Relaxed surfaces of Bi3Os3O11 (Pn-3)

Miller indices refer to the conventional cell with roughly a = 9.4 Å. A slab's termination, or an adsorbate's site, needn't be the most stable one. Unless it was free, the lattice is the bulk crystal's, which may come from another functional.

A (100) slab (24 Bi, 88 O and 24 Os atoms, net moment 4.1 μB), relaxed in r2SCAN:
136
Lattice="9.3571 0 0 0 9.3474 0 0 0 33.8305" pbc="T T F"
O 2.433 1.053 7.345
O 2.404 3.798 7.33
Bi 4.428 4.43 7.573
O 6.987 2.322 8.375
O 3.363 6.024 8.546
Os 2.253 2.247 8.618
O 0.371 2.389 8.649
O 4.272 2.502 8.556
Bi 3.579 8.34 8.619
Bi 1.201 5.496 8.652
O 1.488 7.815 8.706
O 6.01 7.126 8.871
O 5.664 4.385 9.624
O 8.466 7.019 9.75
O 8.374 0.342 9.928
O 2.315 0.708 9.948
Os 5.752 2.354 9.866
Os 8.241 2.363 9.853
O 2.355 3.847 9.901
O 5.559 0.369 10.024
Os 6.951 5.781 9.975
Os 7.009 8.348 9.995
O 8.377 4.345 10.092
O 3.524 7.846 10.711
Bi 0.926 8.335 10.687
O 1.381 6.038 10.775
Os 2.322 2.331 11.181
O 4.328 2.323 11.298
O 0.319 2.431 11.328
O 7.024 2.328 11.397
Bi 3.422 5.77 11.399
O 7.13 5.588 11.924
O 6.842 8.443 11.921
Bi 4.599 0.015 12.186
Bi 9.32 4.614 12.224
O 2.354 0.965 12.578
O 2.294 3.779 12.562
O 2.41 7.004 13.002
O 9.007 6.989 13.221
O 5.016 7.052 13.208
Bi 8.274 1.108 13.31
Bi 5.725 3.514 13.334
Os 7.014 7.004 13.341
O 6.061 1.36 13.605
O 7.965 3.284 13.606
O 0.962 5.015 14.548
Os 1.076 7.015 14.533
O 3.71 9.014 14.54
Os 2.339 1.089 14.567
O 0.805 2.349 14.563
O 3.879 2.351 14.554
Os 2.342 3.609 14.577
O 3.726 5.018 14.634
O 7.042 5.484 14.601
Os 3.606 7.012 14.592
O 7.005 8.53 14.589
O 0.957 9.023 14.65
O 7.978 1.373 15.527
O 6.067 3.283 15.53
Bi 5.786 1.087 15.818
Bi 8.272 3.574 15.797
Os 7.024 7.011 15.846
O 5.023 6.95 15.987
O 9.034 7.097 15.959
O 2.317 7.008 16.082
O 2.293 0.967 16.566
O 2.415 3.716 16.573
Bi 4.7 4.657 16.946
Bi 0.021 9.331 16.885
O 6.971 5.64 17.264
O 7.094 8.389 17.258
O 6.996 2.334 17.749
O 0.344 2.276 17.843
O 4.355 2.423 17.871
Os 2.345 2.337 17.985
Bi 1.107 5.761 18.013
Bi 3.593 8.248 18.033
O 3.3 6.046 18.304
O 1.388 7.957 18.3
O 8.405 0.345 19.196
O 2.363 0.81 19.229
Os 8.285 2.338 19.239
O 2.327 3.856 19.241
O 5.635 4.349 19.181
O 5.641 0.341 19.283
Os 5.754 2.341 19.297
O 8.388 4.34 19.291
Os 7.018 5.763 19.263
O 5.483 7.022 19.267
O 8.558 7.024 19.276
Os 7.021 8.283 19.253
O 1.382 6.034 20.226
O 3.286 7.958 20.224
Os 2.336 2.331 20.49
Bi 3.595 5.781 20.52
Bi 1.047 8.188 20.496
O 4.328 2.315 20.609
O 0.338 2.379 20.622
O 7.088 2.331 20.829
O 7.033 5.639 21.252
O 6.973 8.452 21.268
Bi 9.278 4.689 21.644
Bi 4.641 9.288 21.607
O 2.451 0.914 21.907
O 2.163 3.769 21.909
Bi 8.1 1.097 22.431
O 2.345 7.002 22.434
O 9.006 6.997 22.532
O 4.997 7.105 22.503
Os 7 7.005 22.649
O 6.06 1.364 23.055
O 8.203 3.172 23.119
Bi 5.605 3.662 23.143
O 3.698 9.019 23.738
Os 2.331 3.674 23.835
O 0.881 5.042 23.806
Os 2.272 1.107 23.856
O 3.695 5.016 23.903
O 6.993 5.381 23.883
O 7.033 8.52 23.93
Os 1.074 7.028 23.964
Os 3.563 7.037 23.977
O 3.788 2.346 24.081
O 0.986 9.059 24.206
O 1.332 2.453 24.959
O 6.167 3.141 25.125
Bi 5.879 0.822 25.179
Bi 8.257 3.667 25.211
Os 6.932 6.921 25.213
O 5.05 7.063 25.182
O 8.042 1.35 25.285
O 8.95 7.176 25.274
O 2.309 6.995 25.456
Bi 9.107 9.104 26.257
O 7.112 5.726 26.486
O 7.083 8.472 26.5

A (110) slab (24 Bi, 88 O and 24 Os atoms, net moment 1.4 μB), relaxed in r2SCAN with the first 52 atoms held:
136
Lattice="9.3571 0 0 0 13.2225 0 0 0 27.595" pbc="T T F"
O 2.273 0.446 11.472
O 0.333 2.288 11.45
Os 2.339 2.429 11.501
O 7.084 7.058 11.472
O 9.025 8.899 11.45
Os 7.018 9.041 11.501
Bi 0 0.007 12.383
Os 5.765 3.312 12.383
Os 8.271 3.312 12.383
Bi 0 6.618 12.383
Os 1.086 9.924 12.383
Os 3.592 9.924 12.383
Os 2.339 4.195 13.266
O 0.333 4.337 13.316
O 2.273 6.178 13.294
Os 7.018 10.807 13.266
O 9.025 10.948 13.316
O 7.084 12.79 13.294
O 4.346 4.246 13.407
O 5.011 10.857 13.407
O 2.339 2.23 13.466
O 7.018 4.399 13.47
O 7.018 8.841 13.466
O 2.339 11.011 13.47
O 5.638 1.942 13.841
O 8.397 1.855 13.754
O 0.96 8.466 13.754
O 3.719 8.554 13.841
Bi 3.579 0.004 13.933
Bi 5.778 6.615 13.933
O 1.382 0.009 14.336
O 7.975 6.62 14.336
Os 7.018 0.892 14.805
Os 2.339 7.503 14.805
O 2.405 4.225 15.249
O 6.952 10.836 15.249
O 5.483 0.008 15.689
O 8.552 0.008 15.689
O 3.297 1.361 15.688
Bi 1.099 1.764 15.692
Bi 4.679 3.314 15.689
Bi 8.258 4.864 15.685
O 6.06 5.267 15.69
O 0.805 6.62 15.689
O 3.874 6.62 15.689
O 6.06 7.972 15.688
Bi 8.258 8.375 15.692
Bi 4.679 9.925 15.689
Bi 1.099 11.475 15.685
O 3.297 11.878 15.69
O 6.952 2.403 16.129
O 2.405 9.014 16.129
Bi 5.662 0.145 7.364
Bi 3.695 6.756 7.364
O 3.899 1.922 7.469
O 5.458 8.533 7.469
O 7.925 0.303 7.559
O 1.432 6.915 7.559
O 5.657 6.003 8.26
O 3.7 12.615 8.26
Os 2.602 0.984 8.447
Os 6.755 7.595 8.447
Bi 0.883 5.265 8.769
Bi 8.474 11.876 8.769
O 6.971 3.939 8.899
O 3.168 5.298 8.885
O 2.386 10.55 8.899
O 6.189 11.909 8.885
O 6.009 1.4 9.046
O 8.373 6.553 8.954
O 3.349 8.011 9.046
O 0.984 13.164 8.954
Bi 4.741 3.308 9.151
Bi 4.616 9.919 9.151
Bi 8.174 2.023 9.253
Bi 1.183 8.634 9.253
O 2.187 2.504 9.515
O 7.17 9.115 9.515
Os 6.962 5.596 9.963
Os 2.395 12.207 9.963
O 8.05 0.026 10.36
O 1.307 6.637 10.36
Bi 3.442 6.381 10.897
Bi 5.915 12.992 10.897
O 5.537 4.745 10.995
O 3.821 11.356 10.995
O 8.414 4.826 11.06
O 0.944 11.437 11.06
O 7.045 2.184 11.295
O 4.347 2.394 11.301
O 2.333 4.439 11.302
O 2.312 8.795 11.295
O 5.01 9.005 11.301
O 7.024 11.05 11.302
Os 2.316 5.744 16.577
Os 7.041 12.355 16.577
O 1.384 0.041 17.15
O 7.974 6.652 17.15
Bi 3.656 0.078 17.492
O 3.822 4.715 17.469
Bi 5.701 6.689 17.492
O 5.535 11.326 17.469
O 0.962 4.765 17.567
O 8.395 11.376 17.567
O 6.952 4.289 17.823
O 2.405 10.9 17.823
O 2.367 2.39 17.888
O 6.99 9.001 17.888
O 7.002 0.414 18.011
O 4.96 2.349 17.972
O 8.981 2.292 17.992
O 2.355 7.025 18.011
O 0.376 8.903 17.992
O 4.397 8.96 17.972
Os 6.958 2.311 18.106
Os 2.399 8.922 18.106
Os 1.006 3.342 18.994
Os 3.547 3.524 18.952
Os 8.351 9.953 18.994
Os 5.81 10.135 18.952
Bi 0.305 0.106 19.201
Bi 9.052 6.717 19.201
Os 6.946 4.142 19.712
Os 2.411 10.753 19.712
O 8.911 4.29 19.84
O 7.061 6.057 19.785
O 0.446 10.901 19.84
O 2.296 12.669 19.785
O 5.06 4.216 19.858
O 4.298 10.828 19.858
O 7.007 2.238 20.06
O 2.297 4.403 20.061
O 2.35 8.85 20.06
O 7.06 11.014 20.061
O 1.068 1.914 20.176
O 8.289 8.525 20.176

A (111) slab (24 Bi, 88 O and 24 Os atoms, net moment 4.8 μB), relaxed in r2SCAN:
136
Lattice="13.226 0 0 -6.6199 11.454 0 0 0 25.8737" pbc="T T F"
O 13.212 0.002 7.164
Bi 1.832 0.902 8.19
Bi 11.492 1.171 8.201
O 6.638 1.309 8.172
O 4.421 5.019 8.193
O 8.742 5.105 8.193
Bi 6.453 9.389 8.179
O 0.639 5.124 8.336
O -2.517 8.323 8.333
O 1.822 9.452 8.318
Os 2.526 5.159 8.546
Os -3.423 6.676 8.546
Os 0.859 11.062 8.538
O -1.916 3.537 8.719
O 4.493 8.033 8.713
O -2.608 11.335 8.718
O 9.069 0.336 9.19
O 2.336 3.415 9.2
O 8.376 7.704 9.182
O 0.051 1.619 9.301
O -5.263 10.583 9.296
O 5.164 10.695 9.299
Bi -0.015 7.627 9.406
Os 5.563 0.609 9.643
O -2.016 6.105 9.619
O 2.32 6.673 9.606
O -0.337 10.138 9.619
Os 9.9 4.521 9.654
Os 4.344 6.316 9.65
O 4.766 2.339 9.79
O 8.802 2.961 9.78
O 6.242 6.143 9.798
Bi -0.129 3.902 10.031
Bi 3.28 9.371 10.03
Bi -3.189 9.61 10.041
Bi 6.597 3.804 10.231
O 2.199 1.263 10.704
O 11.024 1.269 10.689
O 6.592 8.912 10.689
Os 9.028 1.381 10.916
O 7.015 1.458 10.927
Os 3.282 2.926 10.921
O 4.352 4.635 10.937
O 8.444 5.363 10.937
Os 7.493 7.13 10.915
O 0.06 6.097 11.033
O -1.384 8.346 11.032
O 1.283 8.465 11.031
Bi 6.549 11.417 11.024
O -2.337 4.061 11.292
O 4.24 7.42 11.286
O -1.96 11.418 11.286
O 1.829 3.791 11.931
O -4.259 7.973 11.914
O 2.394 11.152 11.926
O -0.466 2.369 12.34
Bi -1.707 6.53 12.349
Bi -0.121 9.658 12.334
O 4.776 9.886 12.297
O -4.341 10.661 12.333
Os 3.244 0.884 12.362
Os 10.821 2.375 12.357
Bi 1.787 6.717 12.354
Os 5.748 8.185 12.355
O 4.323 2.549 12.541
O 8.84 2.481 12.53
O 6.605 3.811 12.533
O 6.652 6.412 12.542
O -0.059 5.042 13.332
O -0.012 7.643 13.341
O 2.27 8.905 13.333
O -2.247 8.973 13.343
O 10.934 0.792 13.541
Bi 6.714 1.796 13.539
Os 0.845 3.269 13.519
Bi 4.805 4.737 13.52
Bi 8.299 4.924 13.525
Os -4.228 9.079 13.517
O 7.059 9.085 13.533
Os 3.349 10.57 13.511
O 1.816 1.568 13.576
O 4.198 0.302 13.948
O 4.764 7.663 13.943
O 10.852 3.481 13.96
O 8.552 0.036 14.587
O 2.353 4.034 14.588
O 8.93 7.393 14.582
O 5.31 2.989 14.842
O 7.976 3.108 14.841
O 6.533 5.357 14.841
Bi 0.044 0.037 14.85
O -1.851 6.091 14.936
O 2.24 6.819 14.937
O -0.422 9.996 14.947
Os -0.901 4.324 14.959
Os 3.31 8.528 14.953
Os -2.435 10.073 14.958
O 0 2.542 15.185
O -4.431 10.185 15.185
O 4.394 10.191 15.169
Bi -0.004 7.65 15.642
Bi 9.781 1.844 15.833
Bi 3.313 2.083 15.843
Bi 6.721 7.552 15.843
O 0.351 5.311 16.076
O -2.209 8.493 16.094
O 1.827 9.115 16.084
Os 2.249 5.138 16.223
Os -3.307 6.933 16.22
Os 1.03 10.845 16.23
O 6.93 1.316 16.254
O 4.272 4.781 16.268
O 8.609 5.348 16.255
Bi 6.607 3.827 16.467
O 1.429 0.759 16.574
O 11.856 0.871 16.578
O 6.542 9.835 16.573
O -1.783 3.75 16.691
O 4.257 8.039 16.674
O -2.476 11.118 16.683
O 9.201 0.119 17.156
O 2.1 3.421 17.161
O 8.508 7.917 17.155
Os 5.734 0.392 17.336
Os 10.015 4.778 17.327
Os 4.067 6.295 17.328
O 9.11 3.131 17.541
O 5.954 6.33 17.538
O 4.77 2.002 17.556
Bi 0.14 2.065 17.695
O -2.15 6.349 17.68
O 2.172 6.435 17.681
O -0.046 10.145 17.702
Bi -4.899 10.283 17.672
Bi 4.761 10.552 17.683
O -6.619 11.452 18.71

A (111) slab (24 Bi, 88 O and 24 Os atoms, net moment 4.5 μB), relaxed in r2SCAN:
136
Lattice="13.226 0 0 -6.6199 11.454 0 0 0 25.8737" pbc="T T F"
O -6.027 11.132 6.857
Bi 1.919 0.851 8.033
Bi 6.623 9.437 7.988
O 6.641 1.312 8.168
O 4.432 5.015 8.179
O 8.764 5.124 8.202
O 0.64 5.123 8.338
O -2.483 8.322 8.338
O 1.869 9.487 8.282
Bi 11.29 1.39 8.393
Os 2.542 5.154 8.529
Os 0.866 11.067 8.525
Os -3.408 6.693 8.561
O -1.919 3.577 8.737
O 4.479 7.969 8.669
O -2.571 11.302 8.693
O 0.073 1.585 9.124
O 5.255 10.686 9.097
O 9.062 0.368 9.195
O 2.33 3.426 9.213
O 8.392 7.723 9.188
O -5.207 10.576 9.289
Bi 0.022 7.619 9.403
Os 5.57 0.607 9.64
Os 4.352 6.308 9.645
O 2.335 6.653 9.611
O -0.293 10.146 9.648
Os 9.883 4.558 9.707
O -2.023 6.13 9.666
O 4.762 2.332 9.77
O 8.799 2.973 9.793
O 6.244 6.15 9.803
Bi 3.416 9.402 9.914
Bi -0.049 3.896 10.023
Bi -3.135 9.602 10.072
Bi 6.575 3.804 10.254
O 10.994 1.253 10.619
O 2.19 1.255 10.728
O 6.581 8.935 10.725
Os 9.004 1.394 10.94
O 6.998 1.464 10.947
Os 3.286 2.92 10.914
O 4.358 4.618 10.933
Os 7.493 7.152 10.915
Bi -6.529 11.339 10.909
O 8.438 5.379 10.95
O 0.091 6.081 11.021
O -1.338 8.348 11.026
O 1.333 8.472 11.009
O -2.345 4.069 11.311
O 4.251 7.427 11.272
O -1.971 11.422 11.275
O 1.837 3.797 11.92
O -4.242 7.994 11.901
O 2.388 11.169 11.944
O -0.472 2.405 12.331
Os 10.839 2.377 12.35
Bi -1.683 6.532 12.342
Bi 1.84 6.748 12.321
Bi -0.045 9.658 12.31
O 4.758 9.867 12.306
O -4.37 10.666 12.323
Os 3.236 0.891 12.371
Os 5.749 8.184 12.368
O 4.335 2.545 12.538
O 6.655 6.418 12.535
O 8.857 2.484 12.551
O 6.587 3.811 12.551
O -0.062 5.036 13.339
O 0.006 7.643 13.322
O 2.258 8.909 13.336
O -2.264 8.97 13.323
Os 0.843 3.27 13.506
Bi 8.276 4.922 13.531
O 7.065 9.049 13.543
Os -4.246 9.077 13.524
Os 3.356 10.563 13.502
O 10.963 0.788 13.551
O 1.835 1.587 13.568
Bi 6.637 1.796 13.564
Bi 4.753 4.706 13.552
O 4.204 0.285 13.93
O 10.834 3.46 13.972
O 4.756 7.657 13.953
O 8.564 0.032 14.599
O 2.342 4.027 14.602
O 8.937 7.385 14.563
O 7.93 3.106 14.847
O 5.26 2.982 14.865
O 6.501 5.373 14.853
O -1.846 6.075 14.923
O 2.235 6.836 14.941
O -0.406 9.99 14.926
Os -2.411 10.06 14.934
Bi 13.121 0.115 14.965
Os -0.901 4.302 14.959
Os 3.307 8.534 14.96
O 0.011 2.519 15.148
O 4.403 10.199 15.145
O -4.402 10.201 15.255
Bi 0.017 7.65 15.62
Bi 9.727 1.852 15.802
Bi 6.641 7.558 15.85
Bi 3.176 2.052 15.96
O 0.349 5.304 16.07
O -2.207 8.481 16.081
O 1.831 9.121 16.104
O 6.885 1.308 16.226
Os 2.24 5.146 16.229
O 8.615 5.324 16.207
Os -3.29 6.896 16.167
Os 1.022 10.847 16.234
O 4.258 4.801 16.262
Bi 6.57 3.835 16.471
O 11.799 0.878 16.585
O -1.8 3.731 16.686
O 4.262 8.027 16.661
O 6.52 9.869 16.75
O -2.47 11.086 16.679
O 1.338 0.768 16.776
O 8.511 7.877 17.137
O 9.164 0.152 17.181
O 2.114 3.485 17.205
Os 5.727 0.387 17.349
Os 10.001 4.761 17.313
Os 4.05 6.3 17.344
O 9.076 3.132 17.536
O 5.952 6.331 17.536
Bi -4.697 10.064 17.481
O 4.723 1.967 17.592
O -2.172 6.33 17.672
O 2.161 6.439 17.695
O -0.049 10.142 17.706
Bi 4.673 10.603 17.841
Bi -0.03 2.017 17.886
O 12.62 0.322 19.017
